Relaxed point defects in HfTi3Si4O16 (P-4m2)

Each is one defect in a periodic cell, named by the atoms that it adds and removes. Nearby atoms may have rearranged, and its site needn't be the most stable one. Unless it was free, the lattice is the bulk crystal's, which may come from another functional.

O in place of one Hf atom (Hf3O65Si16Ti12, charge -1, atomic moments summing to 0.9 μB), loosely relaxed in r2SCAN:
96
Lattice="6.3646 6.3646 -5.9095 6.3646 -6.3646 -5.9095 -6.3646 6.3646 -5.9095" pbc="T T T"
O 6.332 5.036 -15.666
Ti 9.486 3.175 -14.757
O 5.099 3.122 -14.325
O 7.594 3.148 -14.342
O 5.154 6.343 -13.674
Si 6.355 3.161 -13.311
Ti 3.22 6.36 -13.273
O 3.176 1.971 -12.888
O 9.544 2.004 -12.943
O 3.164 4.393 -12.897
O 3.185 8.312 -12.889
O 6.375 2.002 -12.186
O 6.351 4.345 -12.219
Hf 6.422 -0.005 -11.81
Si 3.159 3.184 -11.806
O 10.825 0.221 -11.608
O 2.067 0.015 -11.488
O 8.535 -0.007 -11.453
O 2.009 6.337 -11.456
O 4.368 6.357 -11.397
O 4.444 -0.023 -11.333
O 1.951 3.138 -10.719
O 4.376 3.176 -10.725
O 8.327 3.169 -10.743
O 1.992 9.548 -10.731
Ti 6.367 3.183 -10.351
Ti 0.008 9.657 -10.45
Si 3.191 -0.011 -10.328
Si 9.676 0.043 -10.319
Si 3.162 6.353 -10.339
Ti -0.015 3.163 -10.234
O 6.397 5.116 -9.953
O -0.014 7.601 -9.963
O 6.438 -1.265 -9.919
O 6.437 1.2 -9.91
O -0.017 5.158 -9.929
O -0.009 1.382 -9.641
O 9.674 -1.209 -9.3
O 3.093 5.126 -9.291
O 3.084 7.588 -9.296
O 3.156 -1.23 -9.246
O 3.173 1.198 -9.231
O 9.625 1.232 -9.243
Si 0.018 -0.009 -8.859
Si 6.403 -0.039 -8.865
Ti 3.187 3.177 -8.865
Si 6.372 6.345 -8.872
Si -0.039 6.404 -8.865
Ti -3.147 9.512 -8.865
O 5.131 -3.261 -8.487
O 5.167 3.191 -8.5
O 7.594 3.208 -8.483
O 7.573 -3.31 -8.43
O -1.224 3.28 -8.435
O 1.238 3.268 -8.439
O 4.98 6.371 -8.091
O 5.164 -0.073 -7.82
O 7.63 -0.075 -7.811
O 1.248 -0.032 -7.778
O -1.237 6.379 -7.769
O 1.206 6.382 -7.801
Ti 3.201 6.379 -7.495
Si 6.321 -3.311 -7.411
Ti 3.181 -0.003 -7.379
Si 0.011 3.202 -7.391
Si 6.375 3.175 -7.402
Ti -3.293 6.356 -7.289
O 3.195 -1.961 -6.986
O 3.189 1.988 -7.006
O -3.183 4.372 -7
O 3.226 4.413 -7.01
O 6.386 1.92 -6.398
O 6.371 -2.172 -6.277
O 0.006 1.997 -6.332
O 0.028 4.355 -6.275
O 6.347 4.298 -6.243
O 6.144 -4.462 -6.122
O 5.895 -5.893 -5.912
Si 3.178 -3.178 -5.91
Hf 6.369 -0.057 -5.92
Hf 0.014 -0.014 -5.91
Si -3.167 3.167 -5.91
Si 3.18 3.205 -5.924
O 2.019 0.015 -5.512
O 4.362 -0.009 -5.543
O 4.361 -3.18 -4.787
O -1.947 3.181 -4.842
O 1.97 3.199 -4.834
O 4.392 3.186 -4.84
Ti 0.004 3.144 -4.457
Si 3.203 0.01 -4.42
O 0.021 1.21 -4.056
O 3.215 -1.23 -3.388
O 3.24 1.262 -3.401
Ti 3.188 -3.123 -2.973
O 1.325 0.03 -2.062

O in place of one Hf atom (Hf3O65Si16Ti12, charge -3, atomic moments summing to 0.9 μB), loosely relaxed in r2SCAN:
96
Lattice="6.3646 6.3646 -5.9095 6.3646 -6.3646 -5.9095 -6.3646 6.3646 -5.9095" pbc="T T T"
O 6.358 5.045 -15.686
O 5.116 3.164 -14.35
O 7.585 3.158 -14.351
O 5.14 6.375 -13.704
Si 6.349 3.174 -13.311
Ti 3.195 6.369 -13.306
O 3.201 2.008 -12.889
O 9.478 2.006 -12.915
O 3.194 4.431 -12.879
O 3.152 8.303 -12.862
O 6.351 2.009 -12.198
O 6.357 4.364 -12.231
Si 3.212 3.216 -11.806
Si 9.53 3.195 -11.815
Hf 0.008 6.341 -11.769
Si 3.19 9.529 -11.802
O 10.618 0.02 -11.558
O 2.018 0.018 -11.44
O 8.308 0.012 -11.375
O 2.015 6.328 -11.386
O 4.376 6.386 -11.386
O 4.375 0.008 -11.298
O 8.307 3.181 -10.76
O 2.02 3.22 -10.702
O 4.426 3.198 -10.723
O 2.018 9.532 -10.676
Ti 0.011 3.013 -10.517
Ti 0.016 9.669 -10.371
Si 3.131 0.012 -10.279
Si 9.569 0.009 -10.342
Ti 6.376 3.177 -10.322
Si 3.19 6.371 -10.294
O 6.385 5.161 -9.956
O 6.371 -1.241 -9.902
O 6.372 1.223 -9.904
O -0.034 5.132 -9.922
O -0.028 7.586 -9.908
O -0.004 1.344 -9.757
O 9.575 -1.205 -9.263
O 9.572 1.219 -9.257
O 3.145 7.615 -9.266
O 3.145 -1.212 -9.221
O 3.143 1.229 -9.211
O 3.244 5.172 -9.206
Si -0.001 0.005 -8.895
Ti -3.134 3.23 -8.874
Ti -3.154 9.507 -8.885
Ti 3.147 9.533 -8.85
Si 6.372 -0.01 -8.848
Ti 3.139 3.212 -8.822
Si -0.061 6.352 -8.848
O 5.157 -3.233 -8.473
O 7.589 -3.209 -8.488
O 7.589 3.185 -8.507
O -1.284 3.207 -8.381
O 1.255 3.223 -8.413
O 5.168 3.155 -8.444
O 5.08 6.794 -7.935
O 1.221 0.002 -7.794
O 5.127 -0.007 -7.82
O 7.613 -0.01 -7.81
O 1.181 6.36 -7.769
O -1.259 6.357 -7.742
O 5.486 5.467 -7.599
Si 6.381 -3.206 -7.401
Ti 3.182 0.004 -7.366
Si 6.411 3.139 -7.387
Si -0.004 3.195 -7.408
Ti 3.103 6.378 -7.227
Ti -3.321 6.37 -7.122
O 3.191 -1.961 -6.984
O 3.194 1.961 -6.961
O -3.205 4.375 -6.97
O 3.115 4.372 -6.992
O 6.37 -1.968 -6.381
O 6.399 1.919 -6.36
O 0.017 2.008 -6.316
O 0.001 4.354 -6.283
O 6.415 -4.326 -6.243
O 6.534 4.252 -6.22
Hf 0.007 0.003 -5.922
Si 3.187 3.183 -5.897
Hf -0.049 6.36 -5.906
O 2.01 -0.006 -5.505
O 4.348 -0.015 -5.548
O 4.417 3.238 -4.854
O 4.377 -3.213 -4.835
O -1.945 3.182 -4.831
O 1.974 3.207 -4.824
Si 3.202 0.003 -4.41
Ti 0.014 3.166 -4.432
O 0.058 1.216 -4.047
O 3.266 1.31 -3.476
O 3.226 -1.274 -3.433
Si 0.117 -0.008 -2.942
O 1.441 0.099 -2.086

O in place of one Hf atom (Hf3O65Si16Ti12, charge -5, atomic moments summing to 0.9 μB), loosely relaxed in r2SCAN:
96
Lattice="6.3646 6.3646 -5.9095 6.3646 -6.3646 -5.9095 -6.3646 6.3646 -5.9095" pbc="T T T"
O 6.358 5.124 -15.681
O 5.141 3.166 -14.293
O 7.574 3.166 -14.294
O 5.138 6.415 -13.663
Ti 3.165 6.371 -13.288
Si 6.358 3.198 -13.244
O 3.185 2.024 -12.921
O 9.531 2.023 -12.92
O 3.194 4.424 -12.884
O 3.084 8.336 -12.837
O 6.36 2.029 -12.166
O 6.359 4.407 -12.205
Hf 6.359 0.005 -11.752
Si 3.179 3.207 -11.825
Si 3.148 9.566 -11.777
O 2.014 0.04 -11.491
O 10.703 0.041 -11.491
O 1.975 6.385 -11.431
O 4.335 6.387 -11.385
O 4.37 0.03 -11.328
O 8.347 0.029 -11.328
O 4.405 3.193 -10.787
O 8.313 3.194 -10.786
O 1.984 3.183 -10.729
O 2.026 9.623 -10.603
Ti -0.007 3.058 -10.5
Ti 6.359 3.236 -10.372
Si 3.111 0.026 -10.318
Si 9.606 0.026 -10.318
Si 3.142 6.402 -10.304
Ti -0.007 9.669 -10.095
O 6.359 5.176 -9.973
O -0.006 7.575 -9.965
O 6.357 -1.129 -9.876
O 6.358 1.284 -9.929
O -0.005 5.113 -9.903
O -0.006 1.397 -9.715
O 3.091 5.131 -9.319
O 3.052 7.684 -9.348
O 3.063 -1.194 -9.245
O 9.656 -1.194 -9.245
O 3.141 1.24 -9.227
O 9.577 1.24 -9.228
Ti -3.156 3.248 -8.869
Ti 3.144 3.248 -8.87
Ti 3.168 9.553 -8.88
Si -0.006 0.058 -8.848
Si -0.006 6.352 -8.847
Si 6.358 0.18 -8.729
Si 6.359 6.245 -8.686
O 5.085 3.256 -8.583
O 7.632 3.257 -8.582
O 5.142 -3.163 -8.474
O 7.574 -3.163 -8.475
O -1.282 3.234 -8.352
O 1.271 3.234 -8.352
O 4.876 6.581 -8.085
O 5.02 -0.274 -7.871
O 7.697 -0.274 -7.873
O 1.215 0.05 -7.754
O -1.233 6.39 -7.765
O 1.221 6.389 -7.765
Si 6.358 3.219 -7.534
O 6.358 4.993 -7.484
Si 6.358 -3.181 -7.392
Ti 3.187 0.007 -7.379
O 6.357 1.512 -7.366
Si -0.006 3.218 -7.374
Ti -3.296 6.4 -7.203
Ti 3.283 6.399 -7.204
O 3.157 -1.942 -6.977
O -3.254 4.393 -6.97
O 3.241 4.393 -6.971
O 3.268 1.971 -6.926
O 6.358 -4.305 -6.251
O 6.359 -1.957 -6.33
O -0.005 2.042 -6.268
O -0.006 4.385 -6.263
Si 3.173 -3.158 -5.916
Hf 6.358 0.009 -5.943
Si 3.204 3.201 -5.868
O 6.36 3.296 -5.939
Hf -0.006 0.063 -5.824
O 2.018 0.021 -5.475
O 4.377 0.019 -5.522
O 4.368 -3.18 -4.82
O -1.956 3.231 -4.834
O 1.944 3.232 -4.834
O 4.326 3.26 -4.694
Si 3.21 0.037 -4.395
Ti -0.007 3.211 -4.376
O -0.006 1.218 -3.962
O 3.262 -1.232 -3.407
O 3.3 1.32 -3.44
Ti 3.183 3.188 -2.97
O 1.477 0.217 -2.175

O in place of one Hf atom (Hf3O65Si16Ti12, charge +1, atomic moments summing to 0.9 μB), loosely relaxed in r2SCAN:
96
Lattice="6.3646 6.3646 -5.9095 6.3646 -6.3646 -5.9095 -6.3646 6.3646 -5.9095" pbc="T T T"
O 6.38 5.015 -15.699
Ti 3.23 3.172 -14.754
Si 6.343 6.275 -14.746
O 5.173 3.125 -14.381
O 7.642 3.092 -14.35
O 5.119 6.353 -13.683
Si 6.398 3.146 -13.315
Ti 3.177 6.379 -13.269
O 3.194 2.016 -12.953
O 3.186 4.411 -12.906
O 3.191 8.357 -12.916
O 9.61 1.856 -12.778
O 6.371 1.998 -12.183
O 6.379 4.339 -12.232
O 0.254 1.955 -11.999
Hf 6.3 -0.014 -11.803
Si 3.2 3.2 -11.824
Hf 6.353 6.343 -11.802
O 0.499 0.554 -11.67
O 1.897 0.272 -11.557
O 4.184 -0.004 -11.459
O 1.999 6.373 -11.456
O 8.294 -0.06 -11.358
O 10.706 0.08 -11.428
O 4.341 6.384 -11.417
O 1.903 9.597 -10.823
O 2.018 3.207 -10.69
O 4.407 3.179 -10.736
O 8.367 3.183 -10.721
Ti 6.375 3.184 -10.377
Si 9.479 -0.009 -10.297
Si 3.084 0.054 -10.298
Ti 0.017 3.258 -10.254
Si 3.157 6.398 -10.33
Ti -0.024 9.574 -10.349
O 6.357 5.113 -9.951
O 0 7.587 -9.964
O 6.283 -1.274 -9.926
O 6.298 1.201 -9.914
O 0.006 5.166 -9.938
O -0.023 1.3 -9.709
O 3.052 -1.21 -9.3
O 9.602 -1.241 -9.263
O 3.13 5.169 -9.274
O 3.116 7.629 -9.277
O 3.122 1.239 -9.226
O 9.52 1.208 -9.231
Ti 3.182 -3.167 -8.876
Si 6.323 -0.044 -8.875
Ti 3.181 3.226 -8.886
Ti 9.534 3.185 -8.869
Si 6.356 6.335 -8.856
Si 0.018 6.402 -8.86
O 7.599 -3.252 -8.493
O -1.196 3.181 -8.483
O 1.218 3.236 -8.464
O 5.125 3.218 -8.469
O 7.575 3.184 -8.494
O 5.149 -3.323 -8.418
O 5.047 6.357 -7.939
O 5.1 -0.069 -7.811
O 7.564 -0.071 -7.824
O 1.21 -0.025 -7.766
O -1.212 6.378 -7.8
O 1.224 6.369 -7.784
Ti -3.207 6.384 -7.513
Si 6.411 -3.292 -7.423
Si 6.356 3.14 -7.434
Si 0.004 3.179 -7.39
Ti 3.237 6.334 -7.432
Ti 3.147 0.003 -7.346
O 3.199 -2.042 -7.03
O 3.17 1.966 -6.988
O -3.197 4.412 -7.034
O 3.19 4.4 -6.996
O 6.343 1.954 -6.367
O 6.371 -2.159 -6.278
O 0.006 1.997 -6.304
O -0.042 4.345 -6.293
O 6.411 4.361 -6.297
Hf 6.359 -0.04 -5.952
Si 3.221 -3.212 -5.893
Si -3.192 3.216 -5.933
Si 3.175 3.184 -5.917
O 4.354 -0.039 -5.56
O 2.013 -0.018 -5.513
O 4.416 3.21 -4.864
O 4.435 -3.198 -4.809
O -2.014 3.196 -4.804
O 1.97 3.184 -4.831
Ti 0.007 3.132 -4.463
Si 3.205 -0.009 -4.437
O -0.012 1.203 -4.041
O 3.265 -1.226 -3.375
O 3.274 1.231 -3.397
O 1.36 0.012 -2.113

O in place of one Ti atom (Hf4O65Si16Ti11, charge -2), loosely relaxed in r2SCAN:
96
Lattice="6.3646 6.3646 -5.9095 6.3646 -6.3646 -5.9095 -6.3646 6.3646 -5.9095" pbc="T T T"
O 6.387 5.155 -15.842
O 5.151 3.191 -14.401
O 7.564 3.159 -14.447
O 5.147 6.367 -13.718
Si 6.372 3.189 -13.341
Ti 3.187 6.339 -13.339
O 3.19 1.942 -12.957
O 3.18 4.372 -12.99
O 9.514 2.015 -12.908
O 3.316 8.228 -12.852
O 6.373 2.002 -12.271
O 6.409 4.379 -12.277
Si 3.133 3.163 -11.878
Hf 6.361 0.033 -11.812
Si 3.254 9.472 -11.821
Hf 0.007 12.721 -11.821
O 2.019 -0.006 -11.447
O 4.359 0.029 -11.427
O 8.356 0.15 -11.364
O 10.749 0.132 -11.368
O 1.988 6.262 -11.434
O 4.366 6.196 -11.344
O 1.758 3.185 -11.074
O 4.425 3.211 -10.935
O 1.999 9.398 -10.793
O 8.297 3.21 -10.699
Ti -0.015 3.197 -10.477
Ti 6.175 3.191 -10.361
Ti 0.022 9.536 -10.362
Si 3.184 -0.109 -10.321
Si 9.554 0.052 -10.305
Si 3.136 6.27 -10.329
O -0.015 5.17 -9.966
O 6.341 -1.225 -9.914
O 0.051 1.245 -9.932
O 6.355 1.22 -9.948
O 6.389 5.144 -9.946
O 0.007 7.591 -9.928
O 3.209 -1.496 -9.506
O 9.547 -1.194 -9.275
O 9.583 1.225 -9.2
O 3.178 7.444 -9.231
O 3.157 0.952 -9.135
O 2.952 5.113 -9.059
Si 0.019 0.019 -8.866
Si 6.343 0.019 -8.867
Ti -3.146 3.192 -8.864
O 2.679 3.676 -8.867
Si 6.344 6.344 -8.866
Si -0.006 6.368 -8.867
Ti -3.173 9.535 -8.866
Ti 3.169 9.504 -8.871
O 1.25 3.409 -8.679
O 5.397 3.209 -8.594
O 5.139 -3.221 -8.538
O 7.558 -3.186 -8.455
O -1.082 3.184 -8.503
O 7.847 3.156 -8.243
O 1.22 -0.026 -7.787
O 5.143 0.005 -7.784
O 7.586 0.02 -7.82
O 5.117 6.312 -7.803
O -1.229 6.353 -7.805
O 1.192 6.377 -7.768
Si 6.309 -3.192 -7.429
Ti 3.172 0.189 -7.359
Si 0.092 3.225 -7.405
Si 6.467 3.179 -7.414
Ti -3.173 6.341 -7.368
Ti 3.164 6.375 -7.258
O 3.154 -1.933 -7.037
O -3.046 4.364 -6.938
O 3.151 1.94 -6.797
O 3.177 4.604 -6.664
O 6.224 -4.386 -6.364
O 6.21 -1.993 -6.369
O 0.172 1.995 -6.391
O 6.334 2.004 -6.308
O 6.375 4.343 -6.287
O 0.101 4.375 -6.302
Si 3.115 -3.116 -5.913
Hf 0.014 -0.014 -5.914
Hf 6.329 0.002 -5.92
Si 3.2 3.231 -5.856
O 1.984 -0.047 -5.457
O 4.362 -0.011 -5.463
O -1.859 3.038 -4.892
O 4.348 -3.15 -4.826
O 4.421 3.179 -4.778
O 1.992 3.188 -4.743
Si 3.174 -0.009 -4.391
Ti 0.024 3.175 -4.398
O 0 1.215 -4.016
O 3.203 -1.201 -3.286
O 3.172 1.212 -3.333
O 1.207 -0.021 -1.889

O in place of one Ti atom (Hf4O65Si16Ti11, charge -4), loosely relaxed in r2SCAN:
96
Lattice="6.3646 6.3646 -5.9095 6.3646 -6.3646 -5.9095 -6.3646 6.3646 -5.9095" pbc="T T T"
O 6.38 5.178 -15.861
Ti 9.521 3.174 -14.754
O 7.528 3.176 -14.469
O 5.121 3.199 -14.438
O 5.134 6.37 -13.756
Si 6.347 3.188 -13.368
Ti 3.19 6.37 -13.298
O 3.157 1.956 -12.952
O 9.514 1.979 -12.953
O 3.138 4.409 -12.945
O 3.266 8.294 -12.851
O 6.369 1.993 -12.306
O 6.388 4.38 -12.302
Si 3.14 3.179 -11.868
Si 9.521 3.19 -11.858
Hf 6.39 0.033 -11.82
Si 3.164 9.536 -11.814
O 2.009 0.04 -11.42
O 4.371 0.058 -11.428
O 8.351 0.076 -11.372
O 4.372 6.308 -11.429
O 2.005 6.359 -11.434
O 10.813 0.184 -11.296
O 4.468 3.191 -10.973
O 1.866 3.162 -10.889
O 1.876 9.513 -10.847
O 8.33 3.19 -10.729
Ti 0.072 3.194 -10.46
Ti 6.17 3.188 -10.357
Ti -0.076 9.556 -10.394
Si 3.196 -0.066 -10.325
Si 9.56 0.043 -10.334
Si 3.188 6.398 -10.333
O 6.396 5.156 -9.963
O 6.376 -1.221 -9.918
O 6.364 1.22 -9.948
O 0.087 1.293 -9.89
O 0.078 5.113 -9.939
O -0.033 7.569 -9.946
O 3.159 -1.407 -9.438
O 3.169 7.692 -9.363
O 9.53 -1.194 -9.285
O 9.532 1.222 -9.215
O 3.19 5.299 -9.175
O 3.251 0.997 -9.136
Si 0.017 0.03 -8.88
Si 6.376 0.011 -8.872
Ti 9.523 3.182 -8.92
Si 0.002 6.341 -8.886
O 5.364 3.195 -8.617
O 5.17 -3.184 -8.517
O 7.586 -3.195 -8.543
O -1.289 3.219 -8.492
O 1.11 3.503 -8.358
O 7.791 3.18 -8.264
O 5.186 -0.085 -7.787
O 1.211 -0.019 -7.795
O 7.604 0.049 -7.817
O -1.234 6.325 -7.838
O 1.192 6.376 -7.794
O 5.18 6.412 -7.81
O 2.1 2.658 -7.589
Si 6.383 -3.185 -7.458
Ti 3.193 6.262 -7.514
Ti 3.211 0.134 -7.442
Si -0.16 3.225 -7.359
Si 6.419 3.183 -7.426
Ti -3.172 6.36 -7.374
O 3.145 -1.969 -7.054
O -3.113 4.443 -6.904
O 3.334 4.645 -6.73
O 3.644 1.679 -6.575
O 6.355 -4.365 -6.372
O 6.394 -2.003 -6.375
O -0.136 1.996 -6.335
O 6.31 2.005 -6.321
O 6.299 4.37 -6.331
O -0.12 4.368 -6.234
Si 3.069 3.156 -6.138
Hf 0.024 -0.014 -5.932
Hf 6.349 -0.004 -5.921
O 2.009 -0.013 -5.493
O 4.446 -0.303 -5.373
O 4.401 -3.181 -4.89
O 1.936 3.162 -4.903
O -1.982 3.141 -4.829
O 4.319 3.256 -4.841
Si 3.202 -0.043 -4.422
Ti -0.041 3.187 -4.443
O 0.009 1.223 -4.037
O 3.214 1.217 -3.403
O 3.121 -1.206 -3.287
Ti 3.184 3.192 -3.119
Si 0.018 -0.002 -2.976
O 1.238 -0.01 -1.907
Hf -0.004 0.009 -0.013

O in place of one Ti atom (Hf4O65Si16Ti11, charge -6), loosely relaxed in r2SCAN:
96
Lattice="6.3646 6.3646 -5.9095 6.3646 -6.3646 -5.9095 -6.3646 6.3646 -5.9095" pbc="T T T"
O 6.387 5.149 -15.832
O 5.166 3.18 -14.386
O 7.575 3.18 -14.443
O 5.148 6.387 -13.719
Si 6.394 3.181 -13.343
Ti 3.181 6.366 -13.284
O 3.181 1.971 -12.951
O 3.181 4.392 -12.951
O 9.546 1.965 -12.919
O 3.183 8.253 -12.785
O 6.445 1.976 -12.297
O 6.445 4.386 -12.298
Hf 6.371 0.006 -11.821
Hf 12.721 0.005 -11.821
Si 3.181 3.182 -11.846
Si 9.546 3.18 -11.823
Hf 6.372 6.355 -11.822
O 1.997 0.074 -11.403
O 4.366 0.074 -11.403
O 1.997 6.286 -11.403
O 4.366 6.286 -11.403
O 8.342 0.073 -11.348
O 10.75 0.074 -11.348
O 1.827 3.182 -11.016
O 4.535 3.181 -11.017
O 1.896 9.549 -10.846
O 8.332 3.18 -10.724
Ti 0.122 3.18 -10.377
Ti 6.241 3.18 -10.379
Ti 0.002 9.545 -10.357
Si 3.181 -0.058 -10.308
Si 9.546 0.025 -10.301
Si 3.181 6.421 -10.308
O -0.02 1.202 -9.955
O 6.382 1.203 -9.955
O -0.019 5.158 -9.954
O 6.381 5.159 -9.955
O 6.34 -1.216 -9.923
O 0.024 7.577 -9.923
O 3.182 -1.425 -9.468
O 3.181 7.792 -9.475
O 9.547 -1.202 -9.257
O 9.546 1.207 -9.202
O 3.181 0.966 -9.09
O 3.182 5.401 -9.087
Ti 3.182 -3.183 -8.857
Si 0.01 0.012 -8.867
Si 6.352 0.013 -8.867
O 3.184 3.184 -8.889
Ti 9.546 3.181 -8.888
Si 0.012 6.349 -8.867
Si 6.351 6.349 -8.867
O 0.942 3.178 -8.648
O 5.423 3.18 -8.649
O 5.153 -3.184 -8.533
O 7.562 -3.184 -8.477
O -1.442 3.181 -8.252
O 7.807 3.18 -8.25
O 1.204 -0.013 -7.782
O 5.158 -0.013 -7.783
O 7.579 0.023 -7.81
O -1.215 6.339 -7.809
O 1.204 6.376 -7.782
O 5.159 6.377 -7.781
Si 6.335 -3.184 -7.433
Ti 3.181 0.125 -7.365
Si -0.068 3.18 -7.423
Si 6.432 3.18 -7.423
Ti 3.181 6.235 -7.358
Ti -3.183 6.36 -7.375
O 3.181 -1.968 -7.008
O -3.182 4.473 -6.879
O 3.18 1.833 -6.727
O 3.181 4.528 -6.724
O 6.284 -4.389 -6.388
O 6.283 -1.978 -6.389
O 0.067 1.996 -6.327
O 6.296 1.996 -6.327
O 0.071 4.365 -6.328
O 6.292 4.364 -6.328
Hf 6.355 -0.01 -5.912
Si -3.183 3.182 -5.912
Si 3.181 3.18 -5.885
O 1.977 -0.075 -5.438
O 4.386 -0.075 -5.439
O -1.898 3.185 -4.935
O 4.396 -3.184 -4.815
O 1.97 3.178 -4.782
O 4.392 3.178 -4.783
Si 3.182 -0.029 -4.392
Ti -0.004 3.181 -4.446
O -0.026 1.213 -4.013
O 3.182 -1.211 -3.293
O 3.182 1.196 -3.344
Ti 3.182 3.18 -2.955
O 1.213 -0.026 -1.9

O in place of one Ti atom (Hf4O65Si16Ti11, charge -3, atomic moments summing to 0.9 μB), loosely relaxed in r2SCAN:
96
Lattice="6.3646 6.3646 -5.9095 6.3646 -6.3646 -5.9095 -6.3646 6.3646 -5.9095" pbc="T T T"
O 6.381 5.148 -15.837
Ti 3.194 3.181 -14.772
Ti 9.509 3.18 -14.715
O 5.13 3.179 -14.37
O 7.536 3.177 -14.44
O 5.141 6.38 -13.73
Si 6.358 3.181 -13.323
Ti 3.192 6.373 -13.292
O 3.168 1.966 -12.939
O 9.507 1.971 -12.931
O 3.166 4.392 -12.943
O 3.22 8.289 -12.851
O 6.39 1.985 -12.269
O 6.395 4.381 -12.276
Hf 6.384 0.026 -11.822
Si 3.137 3.181 -11.839
Si 9.486 3.182 -11.832
Hf 6.386 6.336 -11.829
O 2.015 0.024 -11.419
O 4.365 0.024 -11.427
O 8.352 0.056 -11.367
O 10.763 0.094 -11.352
O 2.013 6.331 -11.419
O 4.368 6.329 -11.424
O 1.797 3.179 -10.971
O 4.449 3.185 -10.926
O 1.929 9.545 -10.833
O 8.309 3.181 -10.699
Ti -0.004 3.176 -10.513
Ti 0.023 9.544 -10.351
Si 3.194 -0.084 -10.313
Si 9.552 0.02 -10.313
Ti 6.165 3.181 -10.3
Si 3.193 6.441 -10.314
O 0.01 1.228 -9.952
O 6.364 -1.23 -9.929
O 6.361 1.209 -9.934
O 0.015 5.125 -9.946
O 6.368 5.154 -9.937
O 0.018 7.577 -9.931
O 3.197 -1.427 -9.429
O 3.2 7.786 -9.431
O 9.553 -1.215 -9.263
O 9.543 1.207 -9.209
O 3.203 0.978 -9.123
O 3.2 5.384 -9.12
Si 0.01 0.016 -8.873
Si 6.364 -0.003 -8.867
Ti 9.515 3.182 -8.906
Si 0.011 6.344 -8.877
O 1.015 3.167 -8.641
O 5.328 3.183 -8.58
O 5.149 -3.184 -8.545
O 7.573 -3.185 -8.478
O 2.347 3.186 -8.532
O -1.289 3.177 -8.441
O 7.754 3.177 -8.306
O 1.218 0 -7.798
O 5.167 -0.036 -7.782
O 7.593 0.007 -7.806
O -1.221 6.348 -7.822
O 1.214 6.369 -7.796
O 5.166 6.395 -7.783
Si 6.33 -3.185 -7.452
Ti 3.2 0.125 -7.396
Si -0.116 3.179 -7.37
Si 6.413 3.18 -7.413
Ti 3.199 6.241 -7.393
Ti -3.171 6.354 -7.383
O 3.142 -1.972 -7.019
O -3.143 4.429 -6.95
O 3.256 1.834 -6.724
O 3.257 4.534 -6.716
O 6.278 -4.37 -6.371
O 6.278 -2.002 -6.369
O 0.085 4.378 -6.351
O 0.079 1.986 -6.341
O 6.319 2.002 -6.308
O 6.318 4.356 -6.307
Hf 6.362 -0.005 -5.91
Si -3.16 3.18 -5.918
Si 3.214 3.182 -5.867
Hf 6.362 6.362 -5.915
O 1.99 -0.052 -5.46
O 4.4 -0.095 -5.44
O -1.851 3.182 -4.972
O 4.359 -3.185 -4.856
O 1.979 3.179 -4.791
O 4.413 3.179 -4.755
Si 3.189 -0.021 -4.404
Ti -0.001 3.179 -4.426
O -0.001 1.224 -4.018
O 3.177 -1.211 -3.302
O 3.188 1.21 -3.349
Si 0.002 -0.003 -2.955
O 1.232 -0.012 -1.896

O in place of one Ti atom (Hf4O65Si16Ti11, charge +1, atomic moments summing to 0.9 μB), loosely relaxed in r2SCAN:
96
Lattice="6.3646 6.3646 -5.9095 6.3646 -6.3646 -5.9095 -6.3646 6.3646 -5.9095" pbc="T T T"
O 6.369 5.157 -15.844
O 7.587 3.161 -14.459
O 5.164 3.19 -14.397
O 5.184 6.37 -13.695
Si 6.398 3.201 -13.358
Ti 3.177 6.321 -13.356
O 3.172 1.951 -12.954
O 3.184 4.37 -12.976
O 9.532 2.002 -12.91
O 3.33 8.259 -12.893
O 6.418 2.022 -12.264
O 6.456 4.398 -12.286
Si 3.164 3.163 -11.858
Hf 6.349 0.029 -11.821
Hf 6.344 6.379 -11.821
O 1.989 6.308 -11.457
O 2 -0.025 -11.442
O 10.707 0.032 -11.417
O 4.365 0.073 -11.377
O 8.351 0.086 -11.39
O 4.369 6.184 -11.339
O 1.818 3.214 -10.991
O 4.482 3.197 -10.942
O 1.993 9.415 -10.799
O 8.317 3.188 -10.716
Ti -0.018 3.212 -10.467
Ti 6.276 3.175 -10.491
Si 3.163 -0.145 -10.35
Si 9.539 0.017 -10.308
Si 3.126 6.283 -10.348
Ti 0.015 9.55 -10.338
O -0.02 5.184 -9.971
O 6.341 -1.203 -9.918
O 0.025 1.253 -9.949
O 6.345 1.269 -9.918
O 6.352 5.07 -9.874
O -0.009 7.602 -9.941
O 3.203 -1.442 -9.429
O 9.542 -1.2 -9.246
O 3.076 1.022 -9.157
O 9.59 1.211 -9.226
O 3.171 7.434 -9.221
O 2.911 5.141 -9.057
Si 0.016 0.03 -8.884
Si 6.334 0.031 -8.868
Si 6.331 6.344 -8.856
Si -0.022 6.382 -8.87
Ti -3.17 9.528 -8.851
Ti 3.186 9.491 -8.911
Ti -3.105 3.172 -8.846
O 2.65 3.748 -8.778
O 5.366 3.283 -8.577
O 1.255 3.47 -8.629
O 5.137 -3.223 -8.525
O 7.549 -3.185 -8.483
O -1.058 3.187 -8.516
O 7.834 3.156 -8.29
O 1.296 0.015 -7.874
O 5.088 0.032 -7.828
O 7.564 0.022 -7.813
O 5.099 6.332 -7.8
O -1.237 6.371 -7.793
O 1.179 6.391 -7.766
Si 6.323 -3.183 -7.43
Si 0.073 3.236 -7.378
Si 6.529 3.196 -7.384
Ti -3.189 6.354 -7.404
Ti 3.186 0.055 -7.256
Ti 3.149 6.454 -7.297
O 3.171 -1.958 -7.018
O -3.04 4.383 -6.936
O 3.163 1.862 -6.788
O 3.176 4.503 -6.746
O 6.241 -1.983 -6.368
O 0.179 1.992 -6.387
O 6.268 -4.364 -6.346
O 6.301 1.999 -6.348
O 0.055 4.374 -6.268
O 6.39 4.36 -6.293
Si 3.143 -3.137 -5.904
Hf 6.335 0.007 -5.913
Si -3.113 3.116 -5.92
Hf 6.359 6.369 -5.915
Si 3.198 3.143 -5.848
O 1.966 -0.097 -5.46
O 4.338 -0.056 -5.478
O 4.37 -3.17 -4.823
O -1.899 3.041 -4.848
O 4.415 3.189 -4.778
O 1.991 3.178 -4.748
Si 3.16 -0.039 -4.381
Ti 0.032 3.187 -4.376
O -0.008 1.18 -4.039
O 3.201 -1.223 -3.279
O 3.17 1.197 -3.341
O 1.199 -0.011 -1.892
